Relaxed structures: R32 Ni3Se2(10-11) on C2/m CuAl(001)

4 cells of Ni3Se2(10-11) on 3 of CuAl(001), with [01-1-1] along [1-30]; the film is strained by +2.2% and +1.3% in the plane and −1.5% along its normal. The learned potential PET-MAD placed the film on the substrate, for up to three pairs of terminations. DFT then relaxed up to 6 Å on each side of the interface, with the rest of the substrate held and the rest of the film rigid, and the same atoms of each slab alone.

The interface (45 Al, 45 Cu, 36 Ni and 24 Se atoms), relaxed in r2SCAN+rVV10:
150
Lattice="6.0933 5.966 0 -6.0933 5.966 0 0 0 40.96" pbc="T T F"
Cu -0.001 2.421 6.609
Cu -2.032 8.387 6.609
Cu 2.03 8.387 6.609
Cu -2.035 4.031 6.656
Cu 2.027 4.031 6.656
Cu -0.004 9.997 6.656
Al -0.003 0.181 7.735
Al -2.034 6.147 7.735
Al 2.028 6.147 7.735
Al -2.033 2.011 7.807
Al 2.029 2.011 7.807
Al -0.002 7.977 7.807
Al -4.068 4.26 8.145
Al -0.006 4.26 8.145
Al 4.056 4.26 8.145
Cu -0.002 1.959 9.472
Cu -4.064 6.312 9.475
Cu -0.002 6.312 9.475
Cu 4.061 6.312 9.475
Cu -2.034 7.925 9.472
Cu 2.029 7.925 9.472
Al -2.032 2.704 10.748
Al 2.03 2.704 10.748
Cu -4.065 4.131 10.737
Cu -0.003 4.131 10.737
Cu 4.059 4.131 10.737
Al -2.031 5.558 10.695
Al 2.031 5.558 10.695
Al -0.001 8.67 10.748
Al 0 11.524 10.695
Cu -4.062 6.315 12.002
Cu 0 6.315 12.002
Cu 4.062 6.315 12.002
Cu 0 1.987 12.07
Cu -2.031 7.953 12.07
Cu 2.031 7.953 12.07
Al -4.062 4.069 13.314
Al 0 4.069 13.314
Al 4.062 4.069 13.314
Al 0 0.113 13.529
Al -2.031 6.079 13.529
Al 2.031 6.079 13.529
Al -2.031 2.123 13.745
Al 2.031 2.123 13.745
Al 0 8.088 13.745
Cu -2.031 4.204 14.989
Cu 2.031 4.204 14.989
Cu 0 10.17 14.989
Cu -4.062 5.842 15.056
Cu 0 5.842 15.056
Cu 4.062 5.842 15.056
Cu -2.031 2.064 16.334
Cu 2.031 2.064 16.334
Al 0 3.508 16.309
Cu 0 8.03 16.334
Al -2.031 9.474 16.309
Al 2.031 9.474 16.309
Al 0 0.62 16.36
Al -2.031 6.586 16.36
Al 2.031 6.586 16.36
Cu 2.024 4.226 17.644
Cu -2.028 4.273 17.586
Cu 0.015 10.202 17.635
Cu -4.058 5.873 17.68
Cu -0.001 5.864 17.658
Cu 4.065 5.878 17.682
Al -2.017 2.042 18.93
Al 2.005 1.991 18.908
Al 0.022 7.947 18.913
Al -2.014 9.92 19.131
Al -4.02 4.035 19.196
Al -0.038 4.065 19.232
Al 2.069 6.021 19.326
Al -0.036 0.045 19.357
Al -2.036 6.001 19.414
Cu -0.044 2.133 20.618
Cu 2.025 3.749 20.601
Cu 2.068 8.088 20.555
Cu -2 8.076 20.69
Cu 0.022 9.705 20.665
Cu -2.012 3.74 20.827
Cu 2.053 5.918 21.772
Cu 0.008 11.908 21.792
Al 4.025 4.398 21.938
Cu -2.093 5.912 21.923
Al -4.113 7.449 21.854
Al 0.074 7.439 21.901
Al -4.104 4.415 22.089
Al 4.027 7.5 22.115
Al 0.171 4.246 22.24
Ni -1.958 3.668 23.476
Ni -4.715 6.187 23.879
Ni 1.08 6.47 23.924
Se 2.017 2.728 24.04
Se 5.107 5.633 24.049
Se 1.771 8.707 24.035
Se -1.164 5.942 24.152
Ni -1.895 9.448 24.174
Ni 3.464 7.232 24.649
Ni 0.324 4.183 24.778
Ni 0.371 10.128 25.226
Ni -2.693 7.245 25.252
Se -1.18 2.692 25.912
Ni 1.081 1.957 26.022
Ni -1.918 4.891 26.036
Se 1.923 5.649 26.028
Ni 4.164 5.001 26.141
Se -4.16 5.653 26.137
Ni 1.18 7.877 26.116
Se -1.078 8.627 26.252
Se 1.894 2.78 28.105
Ni -1.874 3.455 28.113
Se -1.112 5.723 28.114
Se 4.972 5.804 28.14
Ni 1.168 6.443 28.137
Se 1.956 8.732 28.134
Ni -4.954 6.489 28.161
Ni -1.928 9.485 28.192
Ni 0.363 4.24 29.172
Ni -2.684 7.223 29.172
Ni 3.41 7.223 29.172
Ni 0.363 10.206 29.172
Ni 1.153 1.999 30.2
Se -1.116 2.695 30.21
Ni -1.894 4.982 30.2
Ni 4.199 4.982 30.2
Se -4.162 5.678 30.21
Se 1.931 5.678 30.21
Ni 1.153 7.965 30.2
Se -1.116 8.661 30.21
Se 1.907 2.855 32.233
Ni -1.877 3.483 32.236
Se -1.14 5.838 32.233
Se 4.953 5.838 32.233
Ni -4.923 6.466 32.236
Ni 1.17 6.466 32.236
Se 1.907 8.821 32.233
Ni -1.877 9.449 32.236
Ni 0.32 4.325 33.319
Ni -2.726 7.308 33.319
Ni 3.367 7.308 33.319
Ni 0.32 10.291 33.319
Ni 0.944 2.028 34.141
Ni -2.103 5.011 34.141
Ni 3.99 5.011 34.141
Ni 0.944 7.994 34.141
Se -1.198 2.864 34.433
Se -4.245 5.847 34.433
Se 1.848 5.847 34.433
Se -1.198 8.83 34.433

The strained slab of R32 Ni3Se2(10-11) alone (36 Ni and 24 Se atoms), relaxed in r2SCAN+rVV10:
60
Lattice="6.0933 5.966 0 -6.0933 5.966 0 0 0 24" pbc="T T F"
Se 1.846 2.58 6.744
Se -1.201 5.563 6.744
Se 4.893 5.563 6.744
Se 1.846 8.546 6.744
Ni -2.074 3.397 7.014
Ni -5.12 6.38 7.014
Ni 0.973 6.38 7.014
Ni -2.074 9.363 7.014
Ni 0.327 4.1 7.843
Ni -2.72 7.083 7.844
Ni 3.374 7.083 7.843
Ni 0.327 10.066 7.843
Ni 1.161 1.941 8.916
Se -1.129 2.584 8.934
Ni -1.885 4.924 8.916
Ni 4.208 4.924 8.916
Se -4.176 5.567 8.934
Se 1.917 5.566 8.934
Ni 1.161 7.907 8.916
Se -1.129 8.55 8.934
Se 1.944 2.736 10.957
Ni -1.877 3.443 10.973
Se -1.103 5.719 10.957
Se 4.99 5.719 10.957
Ni -4.924 6.426 10.973
Ni 1.169 6.426 10.973
Se 1.944 8.702 10.957
Ni -1.877 9.409 10.973
Ni 0.377 4.193 12.002
Ni -2.67 7.176 12.002
Ni 3.424 7.176 12.002
Ni 0.377 10.159 12.002
Ni 1.167 1.952 13.03
Se -1.102 2.648 13.039
Ni -1.88 4.935 13.03
Ni 4.213 4.935 13.03
Se -4.148 5.631 13.039
Se 1.945 5.631 13.039
Ni 1.167 7.918 13.03
Se -1.102 8.614 13.039
Se 1.921 2.808 15.062
Ni -1.863 3.436 15.066
Se -1.126 5.791 15.062
Se 4.967 5.791 15.062
Ni -4.909 6.419 15.066
Ni 1.184 6.419 15.066
Se 1.921 8.774 15.062
Ni -1.863 9.402 15.066
Ni 0.334 4.278 16.149
Ni -2.712 7.261 16.149
Ni 3.381 7.261 16.149
Ni 0.334 10.244 16.149
Ni 0.958 1.981 16.97
Ni -2.089 4.964 16.97
Ni 4.004 4.964 16.97
Ni 0.958 7.947 16.97
Se -1.184 2.817 17.263
Se -4.231 5.8 17.263
Se 1.863 5.8 17.263
Se -1.184 8.783 17.263

The interface (45 Al, 45 Cu, 36 Ni and 24 Se atoms), relaxed in r2SCAN+rVV10:
150
Lattice="6.0933 5.966 0 -6.0933 5.966 0 0 0 40.96" pbc="T T F"
Cu -0.007 0.29 6.679
Cu -2.038 6.256 6.679
Cu 2.024 6.256 6.679
Al -4.069 7.652 6.673
Al -0.007 7.652 6.673
Al 4.055 7.652 6.673
Al -4.068 4.882 6.818
Al -0.006 4.882 6.818
Al 4.056 4.882 6.818
Cu -0.005 2.494 7.824
Cu -2.036 8.46 7.824
Cu 2.026 8.46 7.824
Cu -2.036 4.038 7.87
Cu 2.026 4.038 7.87
Cu -0.005 10.004 7.87
Al 0 0.186 9.166
Al -2.031 6.152 9.166
Al 2.031 6.152 9.166
Al -2.032 2.207 9.411
Al 2.03 2.207 9.411
Al -0.001 8.173 9.411
Al -4.066 4.18 9.656
Al -0.004 4.18 9.656
Al 4.058 4.18 9.656
Cu -0.001 1.933 10.905
Cu -4.064 6.29 10.872
Cu -0.002 6.29 10.872
Cu 4.061 6.29 10.872
Cu -2.033 7.899 10.905
Cu 2.03 7.899 10.905
Al -2.031 2.684 12.212
Al 2.031 2.684 12.212
Cu -4.062 4.128 12.186
Cu 0 4.128 12.186
Cu 4.062 4.128 12.186
Al -2.031 5.571 12.161
Al 2.031 5.571 12.161
Al 0 8.65 12.212
Al 0 11.537 12.161
Cu 0 1.987 13.532
Cu -4.062 6.315 13.464
Cu 0 6.315 13.464
Cu 4.062 6.315 13.464
Cu -2.031 7.953 13.532
Cu 2.031 7.953 13.532
Al -4.062 4.069 14.776
Al 0 4.069 14.776
Al 4.062 4.069 14.776
Al 0 0.113 14.991
Al -2.031 6.079 14.991
Al 2.031 6.079 14.991
Al -2.031 2.123 15.207
Al 2.031 2.123 15.207
Al 0 8.088 15.207
Cu -2.031 4.204 16.451
Cu 2.031 4.204 16.451
Cu -4.062 5.842 16.518
Cu 0 5.842 16.518
Cu 4.062 5.842 16.518
Cu 0 10.17 16.451
Al 2.028 9.473 17.746
Al -0.009 0.605 17.837
Cu -2.025 2.049 17.787
Al 0.021 3.546 17.82
Al -2.03 6.567 17.819
Cu 0 8.024 17.765
Al -2.048 9.497 17.838
Cu 2.031 2.077 17.857
Al 2.048 6.558 17.866
Cu -2.028 4.211 19.049
Cu -0.023 10.198 19.028
Cu -4.077 5.868 19.096
Cu 0.04 5.931 19.144
Cu 2.052 4.247 19.217
Cu 4.058 5.846 19.196
Al 4.074 7.934 20.43
Al 1.998 1.964 20.466
Al -0.026 8.023 20.46
Al 1.98 9.907 20.513
Al -0.027 4.106 20.675
Al -1.979 6.059 20.665
Al -0.027 0.047 20.82
Al -1.908 10.052 20.894
Al 2.019 6.098 20.985
Cu -2.077 3.917 21.866
Cu 1.979 3.863 21.945
Ni -4.004 5.899 21.902
Cu -0.026 2.181 22.043
Cu -2.128 7.957 22.065
Cu 2.101 8.146 22.194
Cu 0.203 9.913 22.225
Ni 1.707 6.138 23.621
Se -3.653 4.347 23.775
Se -0.644 7.008 23.808
Ni -1.41 9.338 23.939
Ni -1.454 3.258 24.038
Se -0.566 1.086 24.056
Se 2.485 3.951 24.164
Ni 0.938 8.595 24.527
Ni 3.929 5.614 24.94
Ni -2.123 5.596 25.002
Ni 0.859 2.568 25.092
Ni -4.39 4.838 25.946
Se 2.364 7.136 25.86
Ni -1.325 7.81 25.948
Ni 1.606 4.904 26.016
Se -3.621 7.077 26.041
Se -0.52 10.069 25.961
Ni -1.447 1.846 26.072
Se -0.641 4.135 26.05
Se -3.637 4.012 28.033
Se 2.473 4.059 28.031
Ni 1.684 6.347 28.045
Se -0.574 7.023 28.026
Ni -1.336 9.292 28.032
Se -0.582 1.028 28.053
Ni -1.375 3.323 28.097
Ni -4.391 6.288 28.07
Ni 0.903 2.571 29.084
Ni -2.144 5.554 29.084
Ni 3.95 5.554 29.084
Ni 0.903 8.537 29.084
Ni -1.354 1.829 30.111
Se -0.576 4.116 30.121
Ni -4.401 4.812 30.111
Ni 1.693 4.812 30.111
Se -3.622 7.099 30.121
Se 2.471 7.099 30.121
Ni -1.354 7.795 30.111
Se -0.576 10.082 30.121
Se -0.6 0.973 32.144
Ni -1.337 3.328 32.147
Se -3.647 3.956 32.144
Se 2.447 3.956 32.144
Ni -4.383 6.311 32.147
Ni 1.71 6.311 32.147
Se -0.6 6.939 32.144
Ni -1.337 9.294 32.147
Ni 0.86 2.487 33.231
Ni -2.186 5.47 33.231
Ni 3.907 5.47 33.231
Ni 0.86 8.453 33.231
Ni -1.563 1.801 34.052
Ni -4.61 4.784 34.052
Ni 1.484 4.784 34.052
Ni -1.563 7.767 34.052
Se -0.658 3.948 34.345
Se -3.705 6.931 34.345
Se 2.389 6.931 34.345
Se -0.658 9.914 34.345

The interface (45 Al, 45 Cu, 36 Ni and 24 Se atoms), relaxed in r2SCAN+rVV10:
150
Lattice="6.0933 5.966 0 -6.0933 5.966 0 0 0 40.96" pbc="T T F"
Al -0.003 0.045 6.702
Al -2.037 2.29 6.711
Al 2.025 2.29 6.711
Al -2.034 6.011 6.702
Al 2.028 6.011 6.702
Al -0.006 8.256 6.711
Al -4.069 4.137 7.066
Al -0.007 4.137 7.066
Al 4.056 4.137 7.066
Cu -0.003 1.963 8.302
Cu -4.064 6.32 8.266
Cu -0.002 6.32 8.266
Cu 4.061 6.32 8.266
Cu -2.034 7.929 8.302
Cu 2.028 7.929 8.302
Al -2.033 2.708 9.612
Al 2.029 2.708 9.612
Cu -4.066 4.15 9.643
Cu -0.004 4.15 9.643
Cu 4.058 4.15 9.643
Al -2.033 5.584 9.577
Al 2.029 5.584 9.577
Al -0.002 8.674 9.612
Al -0.002 11.55 9.577
Cu -0.002 1.979 10.926
Cu -4.064 6.332 10.902
Cu -0.002 6.332 10.902
Cu 4.06 6.332 10.902
Cu -2.033 7.945 10.926
Cu 2.029 7.945 10.926
Al -4.062 4.069 12.173
Al 0 4.069 12.173
Al 4.062 4.069 12.173
Al 0 0.113 12.388
Al -2.031 6.079 12.388
Al 2.031 6.079 12.388
Al -2.031 2.123 12.604
Al 2.031 2.123 12.604
Al 0 8.088 12.604
Cu -2.031 4.204 13.848
Cu 2.031 4.204 13.848
Cu 0 10.17 13.848
Cu -4.062 5.842 13.915
Cu 0 5.842 13.915
Cu 4.062 5.842 13.915
Al 0 0.62 15.219
Cu -2.031 2.064 15.193
Cu 2.031 2.064 15.193
Al 0 3.508 15.168
Al -2.031 6.586 15.219
Al 2.031 6.586 15.219
Cu 0 8.03 15.193
Al -2.031 9.474 15.168
Al 2.031 9.474 15.168
Cu -2.031 4.252 16.471
Cu 2.031 4.252 16.471
Cu -4.062 5.889 16.539
Cu 0 5.889 16.539
Cu 4.062 5.889 16.539
Cu 0 10.218 16.471
Al -2.045 2.017 17.805
Al 2.04 2.012 17.768
Al 0.022 7.981 17.832
Al -0.006 4.038 18.012
Al 4.09 4.03 18.02
Al -4.057 4.053 18.09
Al -0.01 0.038 18.189
Al -2.02 6.008 18.224
Al 2.038 6.023 18.282
Cu -0.002 2.117 19.363
Cu -1.991 8.099 19.432
Cu 2.041 3.789 19.509
Cu -2.023 3.769 19.595
Cu 2.014 8.124 19.57
Cu 0.021 9.746 19.61
Cu -0.001 0.012 20.722
Al -4.041 7.368 20.687
Al 0.032 4.6 20.815
Al 4.067 4.605 20.846
Cu -2.014 5.96 20.775
Cu 2.065 5.985 20.907
Al 4.043 7.439 20.869
Al -4.022 4.563 21.04
Al 0.02 7.406 21.015
Cu 0.039 2.3 21.764
Cu -2.014 8.244 21.843
Cu 2.015 3.674 21.994
Cu -1.882 3.804 22.195
Cu 1.937 8.258 22.186
Cu -0.019 9.809 22.204
Ni -3.863 4.569 23.628
Ni -0.428 7.895 23.704
Se 0.126 11.708 23.777
Se 0.157 5.641 23.858
Se -2.932 8.651 23.933
Ni -0.575 1.971 23.98
Ni 2.376 4.974 23.982
Se 3.309 8.43 24.099
Ni -1.398 4.211 24.833
Ni -1.355 10.147 24.764
Ni -4.448 7.13 24.891
Ni 1.628 7.114 24.97
Se -2.936 5.651 25.876
Ni -0.646 6.412 25.902
Se 0.123 8.678 25.943
Se 0.195 2.737 26.015
Ni 2.435 3.424 26.013
Se 3.258 5.677 26.017
Ni 5.522 6.383 25.966
Ni 2.388 9.393 25.975
Ni -0.596 1.888 28.028
Ni -3.632 4.887 28.023
Ni 2.446 4.877 28.043
Se 0.16 5.599 27.979
Ni -0.603 7.858 28.019
Se -2.86 8.551 28.02
Se 3.226 8.571 28.007
Se 0.193 11.538 28.005
Ni -1.383 4.12 29.05
Ni -4.43 7.103 29.05
Ni 1.663 7.103 29.05
Ni -1.383 10.086 29.05
Se 0.185 2.682 30.088
Ni 2.453 3.378 30.078
Se -2.862 5.665 30.088
Se 3.231 5.665 30.088
Ni -0.594 6.361 30.078
Ni 5.5 6.361 30.078
Se 0.185 8.648 30.088
Ni 2.453 9.344 30.078
Ni -0.576 1.894 32.114
Ni -3.623 4.877 32.114
Ni 2.47 4.877 32.114
Se 0.16 5.505 32.111
Ni -0.576 7.86 32.114
Se -2.886 8.488 32.111
Se 3.207 8.488 32.111
Se 0.16 11.471 32.111
Ni -1.426 4.035 33.198
Ni -4.473 7.018 33.198
Ni 1.62 7.018 33.198
Ni -1.426 10.001 33.198
Ni 2.244 3.349 34.019
Ni -0.803 6.332 34.019
Ni 5.29 6.332 34.019
Ni 2.244 9.315 34.019
Se 0.102 2.514 34.312
Se -2.945 5.497 34.312
Se 3.149 5.497 34.312
Se 0.102 8.479 34.312
